Relaxed structures from a DFT study of interstitial H in amorphous In-Ga-Zn oxide (In:Ga:Zn = 4:2:3)

They can include metastable forms and reference structures, such as a clean host or a free molecule. Learned potentials proposed many of the starting structures, and made any amorphous part.

A periodic cell (Ga16HIn32O96Zn24, charge +1), relaxed in r2SCAN:
169
Lattice="12.8314 0 0 0 12.8314 0 0 0 12.8314" pbc="T T T"
O 4.797 2.696 0.125
Zn 7.304 9.502 0.228
In 6.756 1.78 0.349
O 5.456 10.324 0.337
O 0.728 12.284 0.278
O 12.404 4.466 0.39
O 2.205 9.335 0.407
O 9.617 12.532 0.456
Zn 0.581 1.38 0.641
Zn 4.088 8.966 0.569
O 8.675 2.703 0.717
O 6.318 5.62 0.725
Zn 8.399 6.155 0.763
O 1.976 6.502 1.049
In 1.747 4.378 1.096
In 3.729 1.079 1.239
O 2.005 2.327 1.193
O 7.85 7.931 1.175
O 11.798 7.135 1.418
O 5.801 0.411 1.536
Zn 5.243 4.141 1.453
In 10.317 1.562 1.564
Zn 11.373 9.106 1.631
In 1.671 10.917 1.624
O 7.697 10.672 1.797
O 9.149 5.056 2.165
Zn 6.389 7.045 2.199
O 4.678 7.891 2.209
O 3.545 11.716 2.203
In 11.373 5.006 2.259
In 5.724 11.254 2.301
O 6.526 3.023 2.407
O 3.605 4.492 2.442
Zn 3.485 6.399 2.387
In 9.395 11.633 2.405
O 11.27 12.683 2.427
O 0.346 9.456 2.583
Ga 8.322 3.32 2.679
In 0.771 7.358 2.685
O 11.105 3.015 2.883
Zn 8.124 8.942 2.895
O 0.605 5.16 2.987
O 10.027 9.623 2.989
O 8.805 1.468 3.206
O 3.918 1.485 3.353
Zn 5.891 1.408 3.511
O 1.159 11.929 3.483
O 7.72 7.065 3.737
O 6.183 9.616 3.76
O 10.891 6.219 3.949
O 2.608 7.339 3.938
Ga 12.338 12.646 3.866
Zn 3.505 3.248 4.03
Ga 9.102 5.849 4.022
In 4.38 8.586 4.192
O 5.551 12.29 4.235
In 3.348 12.393 4.243
O 1.645 2.784 4.421
O 8.774 4.021 4.409
O 8.632 11.704 4.397
Ga 0.728 4.332 4.609
In 0.633 10.067 4.63
O 0.146 7.898 4.831
O 3.023 10.163 4.819
In 10.566 2.716 4.935
Ga 8.322 0.64 4.997
Zn 10.028 10.113 4.967
O 11.67 11.272 4.988
O 12.328 1.158 5.125
O 6.929 1.972 5.194
O 5.352 7.1 5.266
In 6.767 10.89 5.378
O 12.001 4.068 5.559
Ga 1.209 1.592 5.74
O 4.181 3.679 5.809
O 2.172 0.065 5.894
Zn 5.046 5.354 5.905
In 11.316 6.98 5.866
In 7.295 7.419 5.869
O 9.811 1.075 5.976
Zn 7.683 3.627 5.984
O 1.584 5.165 6.044
O 9.199 6.53 5.973
In 1.766 7.19 5.954
O 8.219 9.367 6.005
Zn 11.225 12.647 6.44
O 10.999 8.998 6.53
O 7.35 12.624 6.593
O 6.859 5.216 6.712
Ga 3.306 9.946 6.662
O 1.044 10.214 6.697
O 5.228 10.212 6.683
Zn 6.025 1.497 6.829
O 3.319 8.111 6.912
O 9.427 3.497 6.986
O 4.481 0.572 7.4
O 1.273 2.481 7.385
In 2.873 4.045 7.449
Zn 9.395 5.372 7.521
In 12.513 4.025 7.582
H 5.684 8.909 7.597
Ga 12.534 9.33 7.618
Zn 9.408 9.446 7.617
Zn 1.651 12.016 7.593
O 11.369 5.844 7.728
O 0.51 7.687 7.7
O 10.055 11.513 7.804
O 4.389 5.53 7.912
O 12.566 12.671 7.911
Ga 8.386 12.233 8.078
O 5.886 8.143 8.225
O 3.159 10.861 8.24
In 5.209 11.595 8.349
Ga 4.167 7.282 8.371
O 6.506 2.596 8.461
O 11.686 2.453 8.681
In 9.581 2.525 8.763
In 6.301 4.667 8.752
O 1.31 4.88 8.777
O 7.208 11.025 8.776
Ga 3.766 1.298 8.947
Ga 0.326 1.322 9.13
O 8.378 5.095 9.147
O 2.115 0.469 9.222
O 8.433 0.837 9.239
O 8.943 8.565 9.238
O 11.835 9.878 9.224
Ga 11.497 11.717 9.211
In 0.05 6.523 9.312
O 3.59 3.072 9.385
O 3.139 7.699 9.795
O 5.157 0.46 9.92
In 6.951 9.249 9.911
Zn 3.17 9.639 9.902
Ga 6.802 1.453 10.017
O 5.043 10.336 10.222
Zn 1.897 3.809 10.303
In 8.924 6.631 10.388
O 12.548 12.744 10.47
O 5.438 5.13 10.616
O 11.89 5.178 10.566
O 0.769 2.347 10.71
O 1.632 10.418 10.651
O 10.243 11.62 10.657
O 9.934 2.79 10.797
In 10.23 9.513 10.855
O 7.102 7.465 11.065
In 1.749 12.379 11.149
O 0.64 7.438 11.225
O 7.065 2.842 11.265
Zn 4.408 3.683 11.346
O 10.516 7.562 11.305
In 11.862 3.246 11.412
O 8.192 10.094 11.496
O 6.972 0.212 11.677
In 2.591 6.811 11.738
In 5.204 11.85 11.699
Zn 8.57 12.022 11.674
Ga 8.665 3.563 11.829
O 2.643 4.677 11.867
Ga 5.862 6.396 11.882
Zn 0.672 9.362 11.913
O 9.087 5.301 12.056
In 11.923 6.399 12.291
O 4.436 7.429 12.294
O 3.455 12.821 12.254
In 11.522 12.181 12.354
O 11.684 9.966 12.626
O 11.679 1.573 12.805

A periodic cell (Ga16HIn32O96Zn24, charge +1), relaxed in HSE06:
169
Lattice="12.8314 0 0 0 12.8314 0 0 0 12.8314" pbc="T T T"
O 4.811 2.702 0.115
Zn 7.299 9.506 0.233
In 6.757 1.781 0.341
O 5.449 10.335 0.34
O 0.729 12.277 0.283
O 12.398 4.485 0.391
O 2.203 9.357 0.417
O 9.643 12.52 0.463
Zn 0.585 1.371 0.638
Zn 4.084 8.965 0.567
O 8.68 2.687 0.701
O 6.308 5.635 0.728
Zn 8.383 6.142 0.78
O 1.956 6.497 1.048
In 1.749 4.383 1.088
In 3.735 1.099 1.229
O 2.008 2.339 1.164
O 7.847 7.935 1.184
Zn 5.253 4.138 1.45
O 11.802 7.13 1.419
O 5.792 0.417 1.519
In 10.317 1.551 1.553
Zn 11.384 9.104 1.635
In 1.672 10.916 1.636
O 7.692 10.695 1.794
O 9.157 5.04 2.169
Zn 6.382 7.057 2.196
O 4.67 7.891 2.22
O 3.54 11.716 2.211
In 11.377 5.002 2.257
In 5.723 11.267 2.294
O 6.542 3.02 2.398
O 3.606 4.502 2.422
Zn 3.46 6.41 2.385
In 9.391 11.636 2.409
O 11.255 12.688 2.449
O 0.357 9.437 2.597
Ga 8.336 3.305 2.677
In 0.763 7.347 2.695
O 11.098 3.011 2.857
Zn 8.122 8.954 2.885
O 0.6 5.16 2.986
O 10.021 9.634 2.982
O 8.81 1.462 3.193
O 3.919 1.484 3.339
Zn 5.892 1.411 3.505
O 1.149 11.899 3.488
O 7.734 7.046 3.729
O 6.18 9.625 3.754
O 2.598 7.348 3.946
Ga 12.334 12.622 3.872
Zn 3.496 3.253 4.011
Ga 9.111 5.827 4.024
O 10.898 6.194 3.955
In 4.382 8.586 4.186
O 5.549 12.286 4.225
In 3.358 12.39 4.232
O 1.638 2.79 4.397
O 8.797 3.999 4.409
O 8.623 11.707 4.391
Ga 0.728 4.335 4.607
In 0.631 10.054 4.634
O 0.14 7.89 4.845
O 3.041 10.154 4.825
In 10.588 2.697 4.896
Ga 8.329 0.639 4.997
Zn 10.024 10.112 4.964
O 11.669 11.257 4.995
O 12.348 1.137 5.118
O 6.934 1.959 5.197
O 5.366 7.135 5.282
In 6.763 10.891 5.372
O 12.009 4.025 5.551
Ga 1.225 1.597 5.719
O 4.15 3.724 5.786
In 7.317 7.415 5.831
O 2.194 0.074 5.874
O 9.829 1.086 5.946
Zn 5.052 5.377 5.917
In 11.31 6.969 5.863
Zn 7.703 3.618 5.99
O 1.568 5.181 6.038
O 9.203 6.516 5.969
In 1.758 7.198 5.96
O 8.215 9.362 6
Zn 11.236 12.65 6.445
O 10.993 8.975 6.536
O 7.367 12.615 6.588
O 6.857 5.209 6.696
Ga 3.339 9.935 6.657
O 1.027 10.205 6.687
O 5.244 10.224 6.694
Zn 6.045 1.478 6.845
O 3.308 8.106 6.923
O 9.408 3.49 7.035
O 1.302 2.497 7.348
O 4.494 0.563 7.424
In 2.872 4.054 7.433
Zn 9.408 5.367 7.54
In 12.528 4.001 7.562
H 5.683 8.906 7.625
Ga 12.529 9.317 7.614
Zn 9.407 9.435 7.621
Zn 1.654 12.013 7.571
O 11.393 5.819 7.702
O 0.513 7.684 7.718
O 10.051 11.52 7.811
O 4.39 5.532 7.922
O 12.571 12.654 7.926
Ga 8.381 12.224 8.084
O 3.158 10.854 8.224
O 5.857 8.166 8.274
Ga 4.16 7.28 8.381
In 5.198 11.594 8.363
O 6.485 2.609 8.468
O 11.707 2.419 8.636
In 6.312 4.68 8.74
In 9.625 2.476 8.759
O 1.302 4.869 8.76
O 7.192 11.04 8.787
Ga 3.765 1.299 8.955
O 8.338 5.203 9.137
O 2.113 0.474 9.238
O 8.425 0.843 9.226
Ga 0.318 1.295 9.159
O 11.824 9.868 9.217
Ga 11.5 11.699 9.214
In 0.055 6.5 9.301
O 8.932 8.591 9.261
O 3.577 3.071 9.378
O 3.143 7.696 9.808
O 5.156 0.474 9.933
In 6.944 9.275 9.923
Zn 3.171 9.638 9.894
Ga 6.798 1.461 10.01
O 5.037 10.364 10.233
Zn 1.891 3.796 10.287
In 8.88 6.67 10.426
O 12.559 12.725 10.48
O 5.462 5.132 10.616
O 11.908 5.193 10.581
O 0.735 2.361 10.707
O 1.642 10.419 10.657
O 10.255 11.615 10.665
O 9.955 2.836 10.773
In 10.225 9.516 10.864
O 7.072 7.51 11.099
O 0.64 7.432 11.22
In 1.759 12.363 11.157
O 7.081 2.827 11.264
Zn 4.405 3.696 11.333
O 10.485 7.571 11.338
In 11.864 3.271 11.44
O 8.195 10.1 11.504
O 6.971 0.209 11.683
In 2.578 6.798 11.733
In 5.204 11.865 11.709
Zn 8.575 12.02 11.696
Ga 8.669 3.56 11.82
O 2.631 4.679 11.854
Ga 5.847 6.404 11.883
Zn 0.682 9.36 11.915
O 9.042 5.303 12.051
In 11.924 6.422 12.288
O 4.407 7.407 12.312
O 3.454 12.824 12.259
In 11.532 12.173 12.352
O 11.688 9.971 12.625
O 11.678 1.576 12.806

A periodic cell (Ga16HIn32O96Zn24, charge -1), relaxed in r2SCAN:
169
Lattice="12.8314 0 0 0 12.8314 0 0 0 12.8314" pbc="T T T"
O 4.787 2.695 0.101
Zn 7.235 9.36 0.191
In 6.737 1.774 0.304
O 5.43 10.337 0.29
O 0.713 12.313 0.263
O 12.386 4.514 0.383
O 2.134 9.387 0.37
Zn 0.566 1.435 0.539
O 9.573 12.582 0.463
Zn 4.025 8.999 0.588
O 8.631 2.721 0.705
O 6.191 5.616 0.747
Zn 8.241 6.124 0.822
O 2.002 2.334 1.124
In 1.751 4.408 1.095
O 2.034 6.518 1.065
In 3.716 1.061 1.214
O 7.668 7.862 1.316
O 11.812 7.161 1.442
O 5.801 0.418 1.525
Zn 5.186 4.115 1.477
In 10.289 1.615 1.576
In 1.636 10.937 1.629
Zn 11.367 9.124 1.656
O 7.69 10.634 1.737
O 9.093 5.082 2.225
O 4.573 8.006 2.159
In 5.717 11.226 2.25
O 3.519 11.741 2.161
In 11.345 5.076 2.275
O 6.496 3.024 2.439
O 3.512 4.399 2.425
In 9.362 11.625 2.372
O 11.244 12.705 2.409
Zn 6.245 6.938 2.459
Zn 3.57 6.33 2.609
O 0.33 9.47 2.599
Ga 8.271 3.377 2.741
In 0.834 7.39 2.656
O 11.185 3.064 2.839
Zn 8.076 8.937 2.916
O 0.586 5.202 2.988
O 10.007 9.641 2.988
O 3.902 1.455 3.338
O 8.891 1.621 3.293
Zn 5.892 1.38 3.493
O 1.133 11.928 3.484
O 6.176 9.628 3.739
O 7.76 7.165 3.923
Ga 12.306 12.631 3.852
Zn 3.503 3.207 4.02
O 10.862 6.242 3.99
O 2.546 7.416 3.977
Ga 9.074 5.899 4.12
O 5.076 6.299 4.083
In 4.46 8.457 4.235
O 5.569 12.299 4.171
In 3.37 12.353 4.231
O 8.613 11.82 4.331
O 1.641 2.807 4.417
O 8.782 4.071 4.477
Ga 0.724 4.36 4.597
In 0.647 10.069 4.652
O 3.037 10.163 4.79
In 10.558 2.705 4.851
O 0.142 7.921 4.871
Zn 9.998 10.151 4.971
O 11.641 11.28 4.996
Ga 8.268 0.678 5.122
O 12.315 1.153 5.105
O 6.902 2.025 5.232
In 6.8 10.905 5.336
O 12.005 4.039 5.544
Ga 1.205 1.593 5.715
Zn 5.105 5.264 5.665
O 2.165 0.067 5.864
O 4.264 3.467 5.866
In 11.324 7.04 5.881
H 5.711 8.091 5.872
O 9.805 1.144 6.04
O 1.634 5.183 6.013
In 1.791 7.231 5.991
O 8.358 9.499 6.006
Zn 7.738 3.648 6.082
O 9.236 6.593 6.107
In 7.342 7.497 6.065
Zn 11.218 12.674 6.451
O 6.831 5.295 6.596
O 11.046 9.018 6.614
Ga 3.422 9.996 6.618
O 5.231 10.451 6.62
O 7.381 12.571 6.581
Zn 5.578 2.034 6.676
O 1.021 10.251 6.707
O 3.482 8.134 6.786
O 9.463 3.588 7.059
O 4.437 0.692 7.391
O 1.29 2.493 7.353
In 2.881 4.058 7.441
In 12.522 4.007 7.559
Zn 9.5 5.441 7.642
Zn 1.653 12.019 7.571
O 4.337 5.571 7.687
O 11.471 5.871 7.722
Ga 12.569 9.353 7.674
Zn 9.454 9.496 7.667
O 0.619 7.744 7.758
O 10.064 11.577 7.851
O 12.569 12.685 7.927
Ga 8.359 12.24 8.09
O 3.17 10.894 8.2
Ga 4.275 7.318 8.341
In 5.25 11.698 8.29
O 6.409 2.844 8.395
O 6.077 7.651 8.529
In 9.615 2.491 8.74
O 11.709 2.453 8.696
In 6.285 4.989 8.685
O 1.301 4.85 8.778
O 7.21 11.043 8.835
Ga 3.721 1.332 8.961
O 8.343 0.918 9.172
Ga 0.316 1.309 9.179
O 8.357 5.24 9.17
Ga 11.483 11.731 9.233
O 2.093 0.483 9.251
In 0.121 6.523 9.311
O 8.955 8.588 9.272
O 11.822 9.894 9.271
O 3.56 3.104 9.408
O 3.071 7.674 9.673
In 6.875 9.177 9.843
Zn 3.166 9.62 9.819
O 5.168 0.532 9.877
Ga 6.731 1.627 9.871
O 5.013 10.353 10.151
Zn 1.898 3.807 10.329
In 8.88 6.693 10.496
O 12.541 12.746 10.49
O 5.409 5.225 10.603
O 11.845 5.244 10.557
O 1.612 10.393 10.578
O 0.732 2.375 10.749
O 10.212 11.667 10.681
O 9.911 2.85 10.772
In 10.166 9.556 10.891
O 7.027 2.886 11.231
O 0.63 7.459 11.229
In 1.756 12.326 11.154
Zn 4.452 3.732 11.331
O 7.142 7.565 11.309
In 11.829 3.313 11.416
O 10.444 7.628 11.457
O 8.133 10.099 11.501
In 5.232 11.842 11.64
O 6.949 0.239 11.658
In 2.592 6.846 11.733
Zn 8.504 12.006 11.706
Ga 8.628 3.584 11.82
O 2.648 4.714 11.86
Ga 5.812 6.458 11.921
Zn 0.63 9.396 11.88
O 9.038 5.312 12.123
O 4.415 7.58 12.157
O 3.473 12.819 12.203
In 11.91 6.444 12.3
In 11.486 12.218 12.376
O 11.662 10.012 12.644
O 11.631 1.611 12.79

A periodic cell (Ga16HIn32O96Zn24, charge -1), relaxed in HSE06:
169
Lattice="12.8314 0 0 0 12.8314 0 0 0 12.8314" pbc="T T T"
O 4.808 2.696 0.095
Zn 7.226 9.361 0.194
In 6.733 1.741 0.272
O 5.418 10.341 0.305
O 0.711 12.308 0.281
O 12.386 4.525 0.387
O 2.123 9.4 0.385
O 9.605 12.563 0.472
Zn 0.555 1.413 0.61
Zn 4.014 8.996 0.573
O 8.612 2.692 0.678
O 6.173 5.643 0.759
Zn 8.225 6.099 0.84
O 2.008 2.342 1.114
In 1.767 4.41 1.095
O 2.018 6.508 1.059
In 3.725 1.074 1.215
O 7.679 7.861 1.312
O 11.814 7.152 1.433
Zn 5.208 4.108 1.471
O 5.795 0.439 1.55
In 10.276 1.608 1.567
Zn 11.378 9.121 1.648
In 1.634 10.932 1.644
O 7.683 10.646 1.745
O 9.109 5.05 2.223
O 4.555 8.012 2.151
In 5.721 11.238 2.249
O 3.507 11.746 2.166
In 11.361 5.061 2.269
O 3.529 4.418 2.418
Zn 6.235 6.974 2.447
In 9.357 11.632 2.373
O 11.23 12.717 2.435
O 6.5 3.046 2.465
Zn 3.565 6.339 2.627
In 0.828 7.379 2.646
O 0.335 9.45 2.61
O 11.192 3.052 2.817
Ga 8.271 3.364 2.754
Zn 8.097 8.938 2.893
O 0.592 5.198 2.985
O 10.011 9.659 2.97
O 3.901 1.45 3.336
O 8.896 1.623 3.27
Zn 5.895 1.379 3.487
O 1.118 11.894 3.495
O 6.169 9.613 3.751
O 7.799 7.133 3.88
Ga 12.3 12.613 3.863
Zn 3.495 3.205 4.002
O 10.889 6.211 3.99
O 2.522 7.433 3.967
Ga 9.106 5.863 4.11
O 5.07 6.386 4.129
In 4.43 8.488 4.204
In 3.378 12.348 4.222
O 5.559 12.278 4.166
O 8.593 11.836 4.31
O 1.636 2.812 4.397
O 8.805 4.048 4.488
Ga 0.726 4.363 4.597
In 0.631 10.052 4.655
In 10.579 2.688 4.814
O 3.055 10.158 4.798
O 0.137 7.917 4.888
Zn 9.993 10.166 4.956
O 11.636 11.271 5.008
Ga 8.27 0.675 5.133
O 12.337 1.134 5.107
O 6.905 2.011 5.237
In 6.801 10.898 5.333
O 12.017 4.002 5.54
Ga 1.222 1.598 5.697
Zn 5.095 5.3 5.686
O 2.19 0.077 5.848
O 4.251 3.496 5.849
In 11.326 7.028 5.879
O 9.824 1.155 6.003
O 1.641 5.199 5.994
In 1.789 7.239 5.988
In 7.374 7.485 5.955
H 5.782 8.127 6.018
O 8.381 9.507 5.974
Zn 7.747 3.646 6.104
O 9.249 6.579 6.08
Zn 11.227 12.683 6.466
O 6.832 5.311 6.578
O 11.046 8.989 6.628
Ga 3.452 9.99 6.617
O 5.246 10.466 6.631
O 7.408 12.547 6.575
Zn 5.537 2.068 6.651
O 1.008 10.24 6.697
O 3.48 8.133 6.785
O 9.445 3.583 7.111
O 1.319 2.512 7.318
O 4.452 0.698 7.415
In 2.877 4.066 7.429
In 12.529 3.987 7.547
Zn 1.654 12.013 7.549
Zn 9.504 5.444 7.644
O 4.315 5.58 7.695
O 11.486 5.849 7.704
Ga 12.567 9.336 7.67
Zn 9.447 9.479 7.655
O 0.62 7.732 7.763
O 10.063 11.594 7.869
O 12.579 12.665 7.945
Ga 8.352 12.234 8.103
O 3.171 10.893 8.185
O 6.377 2.926 8.342
In 5.247 11.705 8.3
Ga 4.228 7.317 8.365
O 11.726 2.414 8.645
In 6.287 5.085 8.673
O 6.004 7.615 8.659
In 9.658 2.465 8.75
O 1.294 4.844 8.756
O 7.196 11.046 8.841
Ga 3.719 1.332 8.976
O 8.315 0.95 9.135
Ga 0.308 1.285 9.203
O 8.339 5.325 9.157
Ga 11.488 11.713 9.241
O 2.094 0.487 9.271
In 0.126 6.508 9.303
O 8.938 8.604 9.277
O 11.824 9.885 9.266
O 3.547 3.103 9.406
O 3.022 7.682 9.683
Ga 6.705 1.715 9.761
Zn 3.156 9.631 9.818
O 5.197 0.574 9.881
In 6.864 9.18 9.851
O 5.004 10.379 10.155
Zn 1.884 3.804 10.31
In 8.845 6.717 10.526
O 12.545 12.734 10.505
O 5.441 5.208 10.62
O 11.892 5.237 10.573
O 1.625 10.416 10.603
O 0.705 2.385 10.734
O 10.223 11.653 10.689
O 9.942 2.882 10.761
In 10.163 9.547 10.885
O 7.051 2.836 11.201
O 0.626 7.454 11.227
In 1.758 12.335 11.175
Zn 4.439 3.734 11.319
O 7.124 7.589 11.34
O 10.444 7.618 11.438
In 11.841 3.321 11.455
O 8.148 10.076 11.505
O 6.937 0.159 11.74
In 2.573 6.831 11.732
In 5.223 11.838 11.65
Zn 8.509 11.976 11.738
Ga 8.627 3.566 11.806
O 2.634 4.711 11.848
Ga 5.8 6.464 11.921
Zn 0.638 9.395 11.879
O 8.986 5.302 12.112
O 4.385 7.564 12.149
O 3.477 12.828 12.207
In 11.915 6.453 12.293
In 11.494 12.207 12.374
O 11.664 10.011 12.637
O 11.636 1.61 12.807

A periodic cell (Ga16HIn32O96Zn24, charge +1), relaxed in r2SCAN:
169
Lattice="12.8314 0 0 0 12.8314 0 0 0 12.8314" pbc="T T T"
Zn 0.7 1.506 0.149
O 4.806 2.712 0.138
Zn 7.322 9.446 0.21
O 0.764 12.325 0.197
In 6.757 1.771 0.324
O 5.474 10.294 0.301
O 12.365 4.501 0.401
O 2.212 9.403 0.353
O 9.618 12.536 0.456
Zn 4.075 8.968 0.584
O 8.67 2.691 0.724
O 6.292 5.649 0.789
Zn 8.37 6.15 0.8
O 1.983 6.512 1.046
O 2.007 2.34 1.109
In 1.739 4.39 1.121
In 3.723 1.074 1.196
O 7.862 7.93 1.241
O 5.794 0.398 1.475
In 10.347 1.572 1.546
Zn 5.252 4.136 1.486
O 11.816 7.162 1.463
Zn 11.404 9.136 1.633
In 1.671 10.971 1.58
O 7.709 10.661 1.802
O 9.099 5.081 2.23
O 4.684 7.91 2.222
In 5.719 11.241 2.236
O 3.561 11.725 2.158
In 11.328 5.054 2.293
Zn 6.406 7.066 2.311
O 6.546 3.019 2.425
Zn 3.5 6.413 2.378
In 9.36 11.69 2.421
O 11.266 12.693 2.438
O 3.611 4.501 2.487
O 0.386 9.487 2.577
Ga 8.346 3.309 2.716
In 0.79 7.374 2.699
O 11.017 3.053 2.881
Zn 8.16 8.947 2.929
O 0.58 5.171 3
O 10.064 9.66 2.984
O 8.777 1.401 3.232
O 3.936 1.489 3.316
O 1.206 11.992 3.424
Zn 5.932 1.406 3.472
O 6.176 9.621 3.755
Ga 12.403 12.722 3.825
O 7.697 7.152 3.87
O 2.607 7.351 3.934
Zn 3.542 3.225 4.036
O 10.826 6.237 3.993
Ga 9.028 5.89 4.114
O 5.578 12.331 4.138
In 4.401 8.554 4.233
In 3.366 12.408 4.199
O 1.685 2.815 4.422
O 8.782 4.021 4.46
O 8.726 11.623 4.472
Ga 0.778 4.367 4.626
In 0.748 10.105 4.597
O 0.16 7.914 4.847
O 3.019 10.174 4.778
In 10.59 2.747 4.945
Zn 10.28 10.222 4.868
O 11.833 11.361 5.007
Ga 8.309 0.629 5.072
O 12.347 1.224 5.102
O 6.913 1.979 5.233
O 5.306 6.951 5.208
In 6.728 10.953 5.288
O 12.045 4.099 5.568
Ga 1.238 1.618 5.734
O 2.163 0.065 5.854
O 4.265 3.454 5.91
Zn 5.016 5.223 5.897
In 11.305 7 5.867
O 9.826 1.108 6.002
O 1.715 5.177 6.024
In 1.807 7.216 5.965
Zn 7.752 3.567 6.058
O 9.153 6.592 6.069
In 7.12 7.29 6.205
O 10.983 9.07 6.438
Zn 11.268 12.703 6.44
O 7.885 9.335 6.486
O 7.373 12.561 6.546
Ga 3.333 9.991 6.646
O 5.175 10.387 6.567
Zn 5.619 1.943 6.688
O 6.836 5.13 6.722
O 1.086 10.225 6.684
O 3.394 8.152 6.877
O 9.518 3.531 7.034
H 7.325 9.646 7.232
O 4.426 0.652 7.394
O 1.278 2.502 7.374
In 2.854 4.031 7.509
In 12.482 3.994 7.601
Zn 9.423 5.408 7.586
Ga 12.57 9.352 7.569
Zn 1.663 12.049 7.577
O 11.395 5.858 7.726
O 0.507 7.696 7.677
Zn 9.598 9.467 7.744
O 10.066 11.536 7.803
O 4.349 5.49 7.87
O 12.572 12.678 7.926
Ga 8.367 12.209 8.044
O 3.17 10.912 8.231
Ga 4.318 7.295 8.31
O 6.124 7.741 8.269
In 5.237 11.643 8.27
O 6.428 2.683 8.452
O 7.218 10.921 8.678
O 11.717 2.45 8.783
In 9.591 2.476 8.759
O 1.255 4.839 8.821
In 6.298 4.766 8.795
Ga 3.748 1.294 8.982
O 11.762 9.843 9.141
O 8.385 0.83 9.187
Ga 0.306 1.274 9.236
O 8.38 5.137 9.182
Ga 11.488 11.694 9.208
O 2.09 0.484 9.262
In 0.048 6.528 9.298
O 8.999 8.535 9.292
O 3.548 3.058 9.456
O 3.202 7.66 9.715
In 6.908 9.133 9.841
Zn 3.2 9.597 9.819
O 5.172 0.43 9.873
Ga 6.769 1.494 9.952
O 5.061 10.304 10.154
Zn 1.865 3.776 10.355
In 8.944 6.628 10.466
O 1.593 10.305 10.528
O 12.569 12.686 10.473
O 11.792 5.25 10.565
O 5.422 5.169 10.66
O 10.25 11.615 10.668
O 9.877 2.789 10.783
O 0.727 2.333 10.865
In 10.176 9.522 10.928
In 1.804 12.222 11.111
O 7.029 2.85 11.245
O 0.654 7.421 11.204
O 7.149 7.492 11.202
In 11.773 3.326 11.408
Zn 4.411 3.698 11.363
O 10.448 7.602 11.498
O 8.133 10.114 11.462
O 6.977 0.226 11.636
In 5.253 11.807 11.648
In 2.624 6.798 11.669
Zn 8.563 12.026 11.678
Ga 8.622 3.558 11.835
O 2.631 4.684 11.874
Ga 5.864 6.417 11.939
Zn 0.675 9.341 11.901
O 9.072 5.275 12.108
O 3.49 12.786 12.193
In 11.943 6.436 12.326
O 4.424 7.454 12.29
In 11.533 12.198 12.373
O 11.713 9.987 12.633
O 11.65 1.597 12.752
